Relaxed structures: AgNbO3/BiGa0.5Sc0.5O3 on BiGa0.5Sc0.5O3(001)

Each layer is strained to the substrate's lattice, and an alloy is one ordered cell. In a superlattice, the layers' middles were held while the interfaces relaxed.

Bulk AgNbO3, strained in its (001) plane, started from a⁻a⁻c⁺ tilts (AgNbO3), relaxed in r2SCAN:
{"group": "Pnma", "cell": {"a": 5.591, "b": 7.827, "c": 5.591}, "sites": [["Ag", "4c", 0.007, 0.75, 0.4983], ["Nb", "4a", 0, 0, 0], ["O", "4c", 0.0078, 0.25, 0.0619], ["O", "8d", 0.2248, 0.031, 0.7242]]}

Bulk AgNbO3, strained in its (001) plane, started from a⁻a⁻c⁻ tilts (AgNbO3), relaxed in r2SCAN:
{"group": "C2/c", "cell": {"a": 9.537, "b": 5.591, "c": 5.591, "beta": 124.86}, "sites": [["Ag", "4e", 0, 0.2498, 0.75], ["Nb", "4d", 0.25, 0.25, 0.5], ["O", "4e", 0, 0.3129, 0.25], ["O", "8f", 0.2187, 0.0254, 0.7444]]}

Bulk BiGa0.5Sc0.5O3, strained in its (001) plane, started from a⁻a⁻c⁺ tilts (BiGa0.5Sc0.5O3), relaxed in r2SCAN:
{"group": "P2_1/c", "cell": {"a": 5.591, "b": 5.591, "c": 9.659, "beta": 125.23}, "sites": [["Bi", "4e", 0.2509, 0.0396, 0.7441], ["Ga", "2a", 0, 0, 0], ["O", "4e", 0.1446, 0.0243, 0.2436], ["O", "4e", 0.2283, 0.7015, 0.044], ["O", "4e", 0.3452, 0.1966, 0.0535], ["Sc", "2d", 0.5, 0, 0.5]]}

Bulk BiGa0.5Sc0.5O3, strained in its (001) plane, started from a⁻a⁻c⁻ tilts (BiGa0.5Sc0.5O3), relaxed in r2SCAN:
{"group": "P-1", "cell": {"a": 5.591, "b": 5.591, "c": 5.592, "alpha": 118.64, "beta": 119.98, "gamma": 90.0}, "sites": [["Bi", "2i", 0.2226, 0.777, 0.4456], ["Ga", "1a", 0, 0, 0], ["O", "2i", 0.1655, 0.6813, 0.9568], ["O", "2i", 0.2148, 0.1631, 0.8918], ["O", "2i", 0.32, 0.2111, 0.4853], ["Sc", "1e", 0.5, 0.5, 0]]}

A superlattice of the two layers (11 Ag, 13 Bi, 6 Ga, 11 Nb, 72 O and 7 Sc atoms), relaxed in r2SCAN:
120
Lattice="5.591 0 0 0 5.591 0 -0.0608 0.3859 47.1618" pbc="T T T"
Sc 2.788 2.833 0.049
Nb 5.558 0.013 0.112
O 4.599 3.838 0.137
O 3.929 1.001 0.191
Ag 0.028 2.754 1.947
Ag 2.788 5.526 1.939
O 0.41 0.05 1.967
O 2.389 2.899 2.041
O 4.394 1.623 3.646
O 4.04 4.426 3.667
Nb 2.826 2.654 3.894
Nb 5.571 5.462 3.981
O 1.599 1.253 4.187
O 1.21 4.076 4.214
Ag 2.782 0.048 5.898
O 5.221 0.137 5.876
Ag 5.579 2.841 5.894
O 3.145 2.926 5.88
O 1.256 1.677 7.581
O 1.54 4.473 7.581
Nb 0 0.14 7.826
Nb 2.796 2.936 7.826
O 4.051 1.399 8.071
O 4.335 4.194 8.071
O 0.351 0.175 9.783
Ag 2.797 0.175 9.783
Ag -0.001 2.971 9.783
O 2.444 2.971 9.783
O 4.335 1.747 11.494
O 4.051 4.543 11.494
Nb 0 0.21 11.739
Nb 2.796 3.006 11.739
O 1.54 1.469 11.984
O 1.256 4.265 11.984
Ag 2.794 0.246 13.696
O 5.24 0.246 13.696
Ag 0.001 3.041 13.696
O 3.147 3.041 13.696
O 1.217 1.836 15.366
O 1.565 4.631 15.409
Nb 2.758 2.885 15.623
Nb 0.011 5.683 15.671
O 4.013 1.507 15.886
O 4.351 4.3 15.921
Ag 2.768 0.241 17.578
O 0.337 0.385 17.597
Ag -0.019 2.988 17.601
O 2.398 3.072 17.589
O 4.347 4.322 19.222
O 3.982 1.489 19.335
Nb 2.803 3.283 19.497
Nb 5.533 0.447 19.596
O 1.558 4.655 19.785
O 1.238 1.813 19.894
O 3.183 3.018 21.43
O 5.216 5.72 21.494
Ag -0.01 3.273 21.65
Bi 2.695 0.7 21.775
O 1.212 1.875 23.051
O 1.721 4.922 23.308
Ga 0 0.33 23.482
Sc 2.794 3.195 23.462
O 3.924 1.398 23.657
O 4.483 4.346 23.973
O 0.499 0.5 25.422
Bi 2.732 5.682 25.434
Bi 5.514 3.022 25.516
O 2.241 3.37 25.536
O 3.886 1.581 27.074
O 4.483 4.255 27.065
Sc -0.027 0.426 27.435
Ga 2.799 3.172 27.462
O 1.169 2.097 27.845
O 1.783 4.868 27.78
Bi 2.728 0.593 29.374
O 3.331 3.073 29.374
Bi 0.006 3.422 29.455
O 5.018 5.829 29.464
O 1.008 2.055 31.037
O 1.608 4.878 30.961
Ga -0.023 0.386 31.384
Sc 2.772 3.181 31.384
O 4.536 4.308 31.73
O 3.936 1.485 31.806
O 0.525 0.522 33.305
Bi 5.525 2.96 33.309
O 2.214 3.317 33.406
Bi 2.805 5.755 33.402
O 4.395 4.281 34.906
O 3.794 1.512 34.981
Sc -0.033 0.386 35.328
Ga 2.763 3.181 35.328
O 1.731 4.85 35.675
O 1.131 2.082 35.75
O 3.312 3.046 37.25
Bi 2.72 0.608 37.254
Bi 0 3.403 37.347
O 5 5.841 37.351
O 1.592 4.873 38.839
O 0.991 2.051 38.913
Ga -0.047 0.383 39.255
Sc 2.753 3.174 39.259
O 4.524 4.294 39.603
O 3.917 1.481 39.681
O 0.501 0.503 41.155
Bi 5.499 2.955 41.171
O 2.198 3.306 41.269
Bi 2.761 5.741 41.279
O 4.387 4.243 42.792
O 3.773 1.491 42.859
Sc -0.047 0.376 43.168
Ga 2.727 3.178 43.19
O 1.699 4.833 43.488
O 1.157 2.02 43.605
Bi 2.666 0.679 45.065
O 3.262 3.01 45.11
Bi 5.499 3.453 45.202
O 5.016 5.786 45.176
O 1.061 1.898 46.694
O 1.49 4.787 46.657
